Relaxed structures: Cu(001) on HfGeO4(001) (scheelite structure)

The metal film is strained to fit the substrate, and the learned potential PET-MAD placed it. DFT then relaxed the substrate's upper half and the film's two nearest planes, with the rest of the film rigid.

The substrate's slab alone (16 Ge, 16 Hf and 64 O atoms), relaxed in r2SCAN+rVV10:
96
Lattice="-9.6913 0 0 -4.8457 -9.6913 0 0 0 28.1547" pbc="T T F"
O -13.491 -8.508 5.5
O -8.645 -8.508 5.5
O -10.738 -6.03 5.5
O -5.892 -6.03 5.5
O -8.645 -3.663 5.5
O -3.8 -3.663 5.5
O -5.892 -1.184 5.5
O -1.046 -1.184 5.5
Ge -9.691 -7.269 6.219
Ge -4.846 -7.269 6.219
Ge -9.691 -2.423 6.219
Ge -4.846 -2.423 6.219
Hf -7.269 -4.846 6.467
Hf -2.423 -4.846 6.467
Hf -7.269 0 6.467
Hf -2.423 0 6.467
O -10.931 -8.15 7.173
O -6.086 -8.15 7.173
O -8.451 -6.387 7.172
O -3.605 -6.387 7.172
O -10.931 -3.304 7.173
O -6.086 -3.304 7.173
O -8.451 -1.542 7.172
O -3.606 -1.542 7.172
O -13.211 -8.852 8.188
O -8.366 -8.852 8.188
O -11.017 -5.685 8.188
O -6.171 -5.685 8.188
O -8.366 -4.007 8.188
O -3.52 -4.007 8.188
O -6.171 -0.84 8.188
O -1.325 -0.84 8.188
Hf -12.114 -7.269 9.004
Hf -7.269 -7.269 9.004
Ge -9.691 -4.846 9.004
Ge -4.846 -4.846 9.004
Hf -7.269 -2.423 9.004
Hf -2.423 -2.423 9.004
Ge -4.846 0 9.004
Ge 0 0 9.004
O -10.527 -8.392 9.866
O -5.681 -8.392 9.866
O -8.855 -6.145 9.866
O -4.01 -6.145 9.866
O -10.527 -3.546 9.866
O -5.681 -3.546 9.866
O -8.855 -1.3 9.866
O -4.01 -1.3 9.866
O -12.95 -8.377 10.798
O -8.105 -8.377 10.798
O -11.278 -6.16 10.798
O -6.433 -6.16 10.798
O -8.105 -3.532 10.798
O -3.259 -3.532 10.798
O -6.433 -1.314 10.798
O -1.587 -1.314 10.798
Hf -9.692 -7.269 11.646
Hf -4.846 -7.269 11.646
Ge -7.269 -4.846 11.643
Ge -2.423 -4.846 11.643
Hf -9.692 -2.423 11.646
Hf -4.846 -2.423 11.646
Ge -7.269 -0.001 11.643
Ge -2.423 -0.001 11.643
O -10.787 -8.854 12.457
O -5.941 -8.854 12.457
O -8.597 -5.684 12.457
O -3.751 -5.684 12.457
O -10.787 -4.008 12.457
O -5.941 -4.008 12.457
O -8.597 -0.839 12.457
O -3.751 -0.839 12.457
O -13.355 -8.15 13.481
O -8.509 -8.15 13.481
O -10.874 -6.388 13.481
O -6.029 -6.388 13.481
O -8.509 -3.305 13.481
O -3.664 -3.305 13.481
O -6.029 -1.542 13.481
O -1.183 -1.542 13.481
Hf -9.692 -4.846 14.184
Hf -4.846 -4.846 14.184
Hf -4.846 -0.001 14.184
Hf -0.001 -0.001 14.184
Ge -12.115 -7.269 14.432
Ge -7.269 -7.269 14.432
Ge -7.269 -2.423 14.432
Ge -2.424 -2.423 14.432
O -11.069 -8.509 15.15
O -6.223 -8.509 15.15
O -8.315 -6.029 15.15
O -3.47 -6.029 15.15
O -11.069 -3.664 15.15
O -6.223 -3.664 15.15
O -8.315 -1.183 15.15
O -3.47 -1.183 15.15

The strained film alone (60 Cu atoms), relaxed in r2SCAN+rVV10:
60
Lattice="-9.6913 0 0 -4.8457 -9.6913 0 0 0 28.1547" pbc="T T F"
Cu -8.588 -9.169 17.414
Cu -6.327 -8.523 17.414
Cu -4.066 -7.877 17.414
Cu -11.496 -7.231 17.414
Cu -9.234 -6.585 17.414
Cu -6.973 -5.938 17.414
Cu -4.712 -5.292 17.414
Cu -2.451 -4.646 17.414
Cu -9.881 -4 17.414
Cu -7.619 -3.354 17.414
Cu -5.358 -2.708 17.414
Cu -3.097 -2.062 17.414
Cu -0.835 -1.416 17.414
Cu -8.265 -0.77 17.414
Cu -6.004 -0.124 17.414
Cu -4.874 -9.493 19.164
Cu -12.304 -8.847 19.164
Cu -10.042 -8.2 19.164
Cu -7.781 -7.554 19.164
Cu -5.52 -6.908 19.164
Cu -3.258 -6.262 19.164
Cu -10.688 -5.616 19.164
Cu -8.427 -4.97 19.164
Cu -6.166 -4.324 19.164
Cu -3.904 -3.678 19.164
Cu -1.643 -3.032 19.164
Cu -9.073 -2.386 19.164
Cu -6.812 -1.74 19.164
Cu -4.551 -1.093 19.164
Cu -2.289 -0.447 19.164
Cu -8.589 -9.169 20.988
Cu -6.328 -8.523 20.988
Cu -4.067 -7.877 20.988
Cu -11.497 -7.231 20.988
Cu -9.236 -6.585 20.988
Cu -6.974 -5.938 20.988
Cu -4.713 -5.292 20.988
Cu -2.452 -4.646 20.988
Cu -9.882 -4 20.988
Cu -7.62 -3.354 20.988
Cu -5.359 -2.708 20.988
Cu -3.098 -2.062 20.988
Cu -0.836 -1.416 20.988
Cu -8.266 -0.77 20.988
Cu -6.005 -0.124 20.988
Cu -4.875 -9.492 22.768
Cu -12.305 -8.846 22.768
Cu -10.043 -8.2 22.768
Cu -7.782 -7.554 22.768
Cu -5.521 -6.908 22.768
Cu -3.259 -6.261 22.768
Cu -10.689 -5.615 22.768
Cu -8.428 -4.969 22.768
Cu -6.167 -4.323 22.768
Cu -3.905 -3.677 22.768
Cu -1.644 -3.031 22.768
Cu -9.074 -2.385 22.768
Cu -6.813 -1.739 22.768
Cu -4.552 -1.093 22.768
Cu -2.29 -0.447 22.768
